Relaxed surfaces of PtIn (P6/mmm)

Miller indices refer to the conventional cell with roughly a = 5.5 Å, c = 4.5 Å. A slab's termination, or an adsorbate's site, needn't be the most stable one. Unless it was free, the lattice is the bulk crystal's, which may come from another functional.

A (0001) slab with H added as an adsorbate (1 H, 18 In and 18 Pt atoms), relaxed in r2SCAN with the first 18 atoms held:
37
Lattice="0 9.6788 0 -8.3821 4.8394 0 0 0 21.1678" pbc="T T F"
In -2.794 1.613 5.828
In -5.588 3.226 5.828
In 0 3.226 5.828
In -5.588 6.453 5.828
In 0 6.453 5.828
In -2.794 8.066 5.828
In 0 0 8.196
Pt -4.191 2.42 8.196
Pt -1.397 2.42 8.196
Pt -5.588 4.839 8.196
In -2.794 4.839 8.196
Pt 0 4.839 8.196
Pt -6.985 7.259 8.196
Pt -4.191 7.259 8.196
Pt -1.397 7.259 8.196
In -5.588 9.679 8.196
Pt -2.794 9.679 8.196
Pt -6.985 12.099 8.196
In -5.588 6.453 10.444
In 0 6.453 10.444
In -2.794 1.613 10.49
In -5.577 3.22 10.452
In -0.011 3.22 10.452
In -2.794 8.079 10.452
Pt -5.582 4.841 12.585
Pt -0.006 4.841 12.585
Pt -6.987 7.253 12.585
Pt -4.195 7.263 12.585
Pt -1.393 7.263 12.585
Pt -6.984 12.093 12.585
Pt -4.222 2.437 12.676
Pt -1.366 2.437 12.676
Pt -2.794 9.644 12.676
In -8.359 4.826 12.902
In -2.794 4.866 12.902
In -5.611 9.665 12.902
H -2.794 1.613 13.492

A (0001) slab with H added as an adsorbate (1 H, 18 In and 18 Pt atoms), relaxed in r2SCAN with the first 18 atoms held:
37
Lattice="0 9.6788 0 -8.3821 4.8394 0 0 0 21.1678" pbc="T T F"
In -2.794 1.613 5.828
In -5.588 3.226 5.828
In 0 3.226 5.828
In -5.588 6.453 5.828
In 0 6.453 5.828
In -2.794 8.066 5.828
In 0 0 8.196
Pt -4.191 2.42 8.196
Pt -1.397 2.42 8.196
Pt -5.588 4.839 8.196
In -2.794 4.839 8.196
Pt 0 4.839 8.196
Pt -6.985 7.259 8.196
Pt -4.191 7.259 8.196
Pt -1.397 7.259 8.196
In -5.588 9.679 8.196
Pt -2.794 9.679 8.196
Pt -6.985 12.099 8.196
In -2.8 1.623 10.456
In -5.588 3.268 10.469
In -5.588 6.41 10.469
In -8.377 8.056 10.456
In -2.8 8.056 10.456
In -8.377 11.302 10.456
Pt -1.397 2.42 12.604
Pt -0.01 4.839 12.591
Pt -6.989 7.272 12.612
Pt -4.188 7.272 12.612
Pt -1.397 7.259 12.604
Pt -2.784 9.679 12.591
Pt -6.989 12.085 12.612
Pt -4.188 12.085 12.612
Pt -5.588 4.839 12.744
In -2.792 4.839 12.921
In -5.588 9.679 12.88
In -0.002 9.679 12.921
H -5.588 4.839 14.321

A (0001) slab with S added as an adsorbate (18 In, 18 Pt and 1 S atoms), relaxed in r2SCAN with the first 18 atoms held:
37
Lattice="0 9.6788 0 -8.3821 4.8394 0 0 0 21.1678" pbc="T T F"
In -2.794 1.613 5.828
In -5.588 3.226 5.828
In 0 3.226 5.828
In -5.588 6.453 5.828
In 0 6.453 5.828
In -2.794 8.066 5.828
In 0 0 8.196
Pt -4.191 2.42 8.196
Pt -1.397 2.42 8.196
Pt -5.588 4.839 8.196
In -2.794 4.839 8.196
Pt 0 4.839 8.196
Pt -6.985 7.259 8.196
Pt -4.191 7.259 8.196
Pt -1.397 7.259 8.196
In -5.588 9.679 8.196
Pt -2.794 9.679 8.196
Pt -6.985 12.099 8.196
In -5.541 3.199 10.447
In -0.047 3.199 10.447
In -5.588 6.453 10.433
In 0 6.453 10.433
In -2.794 8.12 10.447
In -2.794 1.613 10.519
Pt -5.582 4.842 12.581
Pt -0.006 4.842 12.581
Pt -6.986 7.253 12.581
Pt -4.196 7.263 12.581
Pt -1.392 7.263 12.581
Pt -6.984 12.092 12.581
Pt -4.236 2.446 12.732
Pt -1.352 2.446 12.732
Pt -2.794 9.627 12.732
In -8.331 4.81 12.84
In -2.794 4.899 12.84
In -5.639 9.649 12.84
S -2.794 1.613 14.366

A (0001) slab with S added as an adsorbate (18 In, 18 Pt and 1 S atoms), relaxed in r2SCAN with the first 18 atoms held:
37
Lattice="0 9.6788 0 -8.3821 4.8394 0 0 0 21.1678" pbc="T T F"
In 0 0 5.731
In -2.794 4.839 5.731
In -5.588 9.679 5.731
Pt -4.191 2.42 6.052
Pt -1.397 2.42 6.052
Pt -5.588 4.839 6.052
Pt 0 4.839 6.052
Pt -6.985 7.259 6.052
Pt -4.191 7.259 6.052
Pt -1.397 7.259 6.052
Pt -2.794 9.679 6.052
Pt -6.985 12.099 6.052
In -2.794 1.613 8.196
In -5.588 3.226 8.196
In 0 3.226 8.196
In -5.588 6.453 8.196
In 0 6.453 8.196
In -2.794 8.066 8.196
Pt -4.191 2.42 10.445
Pt -5.58 4.839 10.418
Pt -4.191 7.259 10.445
Pt -2.802 9.679 10.418
In 0 0 10.511
Pt -1.4 2.422 10.471
Pt 0 4.839 10.462
Pt -6.982 7.262 10.471
Pt -1.4 7.256 10.471
Pt -6.982 12.096 10.471
In -2.788 4.839 10.553
In -5.594 9.679 10.553
In 0 3.041 12.805
In -5.523 3.285 12.822
In -5.523 6.393 12.822
In 0 6.638 12.805
In -2.859 8.125 12.822
In -2.859 11.233 12.822
S 0 4.839 14.441

A (0001) slab with S added as an adsorbate (18 In, 18 Pt and 1 S atoms), relaxed in r2SCAN with the first 18 atoms held:
37
Lattice="0 9.6788 0 -8.3821 4.8394 0 0 0 21.1678" pbc="T T F"
In 0 0 5.731
In -2.794 4.839 5.731
In -5.588 9.679 5.731
Pt -4.191 2.42 6.052
Pt -1.397 2.42 6.052
Pt -5.588 4.839 6.052
Pt 0 4.839 6.052
Pt -6.985 7.259 6.052
Pt -4.191 7.259 6.052
Pt -1.397 7.259 6.052
Pt -2.794 9.679 6.052
Pt -6.985 12.099 6.052
In -2.794 1.613 8.196
In -5.588 3.226 8.196
In 0 3.226 8.196
In -5.588 6.453 8.196
In 0 6.453 8.196
In -2.794 8.066 8.196
Pt -4.175 2.411 10.392
Pt -5.539 4.842 10.433
Pt -6.983 7.257 10.428
Pt -1.394 7.259 10.428
Pt -6.963 12.055 10.433
Pt -1.374 2.394 10.469
In -2.76 4.821 10.502
Pt -4.179 7.229 10.45
Pt -8.35 9.683 10.45
In -5.555 9.659 10.502
Pt -2.76 9.672 10.469
In -8.316 4.801 10.855
In -5.393 3.114 12.748
In -0.121 3.296 12.849
In -2.915 8.136 12.849
In -2.759 1.593 12.87
In -5.799 6.604 12.855
In -0.237 6.559 12.855
S -7.454 4.304 13.564

A (0001) slab (18 In and 18 Pt atoms), relaxed in HSE06+D4 with the first 18 atoms held:
36
Lattice="0 9.6788 0 -8.3821 4.8394 0 0 0 21.1678" pbc="T T F"
In -2.794 1.613 5.828
In -5.588 3.226 5.828
In 0 3.226 5.828
In -5.588 6.453 5.828
In 0 6.453 5.828
In -2.794 8.066 5.828
In 0 0 8.196
Pt -4.191 2.42 8.196
Pt -1.397 2.42 8.196
Pt -5.588 4.839 8.196
In -2.794 4.839 8.196
Pt 0 4.839 8.196
Pt -6.985 7.259 8.196
Pt -4.191 7.259 8.196
Pt -1.397 7.259 8.196
In -5.588 9.679 8.196
Pt -2.794 9.679 8.196
Pt -6.985 12.099 8.196
In -2.794 1.613 10.423
In -5.588 3.226 10.423
In 0 3.226 10.423
In -5.588 6.453 10.423
In 0 6.453 10.423
In -2.794 8.066 10.423
Pt -4.191 2.42 12.533
Pt -1.397 2.42 12.533
Pt -5.588 4.839 12.533
Pt 0 4.839 12.533
Pt -6.985 7.259 12.533
Pt -4.191 7.259 12.533
Pt -1.397 7.259 12.533
Pt -2.794 9.679 12.533
Pt -6.985 12.099 12.533
In 0 0 12.772
In -2.794 4.839 12.772
In -5.588 9.679 12.772

A (0001) slab with H added as an adsorbate (1 H, 18 In and 18 Pt atoms), relaxed in HSE06+D4 with the first 18 atoms held:
37
Lattice="0 9.6788 0 -8.3821 4.8394 0 0 0 21.1678" pbc="T T F"
In -2.794 1.613 5.828
In -5.588 3.226 5.828
In 0 3.226 5.828
In -5.588 6.453 5.828
In 0 6.453 5.828
In -2.794 8.066 5.828
In 0 0 8.196
Pt -4.191 2.42 8.196
Pt -1.397 2.42 8.196
Pt -5.588 4.839 8.196
In -2.794 4.839 8.196
Pt 0 4.839 8.196
Pt -6.985 7.259 8.196
Pt -4.191 7.259 8.196
Pt -1.397 7.259 8.196
In -5.588 9.679 8.196
Pt -2.794 9.679 8.196
Pt -6.985 12.099 8.196
In -2.794 1.613 10.444
In -5.585 3.224 10.414
In -0.003 3.224 10.414
In -5.588 6.453 10.411
In 0 6.453 10.411
In -2.794 8.069 10.414
Pt -5.584 4.841 12.523
Pt -0.004 4.841 12.523
Pt -6.986 7.255 12.523
Pt -4.195 7.262 12.523
Pt -1.393 7.262 12.523
Pt -6.985 12.094 12.523
Pt -4.222 2.438 12.595
Pt -1.366 2.438 12.595
Pt -2.794 9.643 12.595
In -8.361 4.827 12.758
In -2.794 4.864 12.758
In -5.609 9.667 12.758
H -2.794 1.613 13.376

A (0001) slab with S added as an adsorbate (18 In, 18 Pt and 1 S atoms), relaxed in HSE06+D4 with the first 18 atoms held:
37
Lattice="0 9.6788 0 -8.3821 4.8394 0 0 0 21.1678" pbc="T T F"
In -2.794 1.613 5.828
In -5.588 3.226 5.828
In 0 3.226 5.828
In -5.588 6.453 5.828
In 0 6.453 5.828
In -2.794 8.066 5.828
In 0 0 8.196
Pt -4.191 2.42 8.196
Pt -1.397 2.42 8.196
Pt -5.588 4.839 8.196
In -2.794 4.839 8.196
Pt 0 4.839 8.196
Pt -6.985 7.259 8.196
Pt -4.191 7.259 8.196
Pt -1.397 7.259 8.196
In -5.588 9.679 8.196
Pt -2.794 9.679 8.196
Pt -6.985 12.099 8.196
In -5.551 3.205 10.411
In -0.037 3.205 10.411
In -5.588 6.453 10.405
In 0 6.453 10.405
In -2.794 8.108 10.411
In -2.794 1.613 10.461
Pt -5.583 4.841 12.527
Pt -0.005 4.841 12.527
Pt -6.986 7.254 12.527
Pt -4.195 7.263 12.527
Pt -1.393 7.263 12.527
Pt -6.984 12.093 12.527
Pt -4.226 2.44 12.634
Pt -1.362 2.44 12.634
Pt -2.794 9.638 12.634
In -8.335 4.812 12.726
In -2.794 4.894 12.726
In -5.635 9.651 12.726
S -2.794 1.613 14.261
